Relaxed structures: P6/mmm YGa2(10-11) on P63/mmc Zr(0001)

3 cells of YGa2(10-11) on 8 of Zr(0001), with [01-1-1] along [5-4-10]; the film is strained by +3.6% and +2.5% in the plane and −1.7% along its normal. The learned potential PET-MAD placed the film on the substrate, for up to three pairs of terminations. DFT then relaxed up to 6 Å on each side of the interface, with the rest of the substrate held and the rest of the film rigid, and the same atoms of each slab alone.

The strained slab of P6/mmm YGa2(10-11) alone (30 Ga and 15 Y atoms), relaxed in r2SCAN+rVV10:
45
Lattice="-1.6182 8.4082 0 -8.0908 -2.8027 0 0 0 25.6" pbc="T T F"
Ga -7.9 -1.034 7.141
Ga -5.743 2.704 7.141
Ga -3.586 6.441 7.141
Y -2.674 0.933 7.508
Y -8.608 1.866 7.508
Y -6.451 5.604 7.507
Ga -5.841 0.27 7.743
Ga -3.683 4.006 7.742
Ga -1.526 7.743 7.742
Ga -4.447 -0.535 9.658
Ga -2.291 3.202 9.659
Ga -8.223 4.136 9.659
Y -7.559 -1.229 10.16
Y -5.402 2.508 10.16
Y -3.244 6.245 10.16
Ga -2.682 0.937 10.579
Ga -8.615 1.871 10.579
Ga -6.458 5.608 10.579
Ga -1.265 0.122 12.364
Ga -7.198 1.056 12.364
Ga -5.041 4.793 12.364
Y -4.431 -0.544 12.804
Y -2.274 3.193 12.804
Y -8.207 4.127 12.804
Ga -7.591 -1.21 13.243
Ga -5.434 2.527 13.243
Ga -3.276 6.264 13.243
Ga -6.159 -2.037 15.016
Ga -4.002 1.7 15.016
Ga -1.844 5.437 15.016
Y -1.271 0.122 15.431
Y -7.204 1.056 15.431
Y -5.047 4.793 15.431
Ga -4.347 -0.593 15.918
Ga -2.189 3.144 15.918
Ga -8.122 4.078 15.918
Ga -0.772 2.327 17.83
Ga -6.705 3.262 17.83
Ga -4.548 6.999 17.83
Y -6.109 -2.068 18.066
Y -3.952 1.669 18.066
Y -1.794 5.406 18.066
Ga -0.855 -0.118 18.461
Ga -6.788 0.816 18.461
Ga -4.63 4.553 18.461
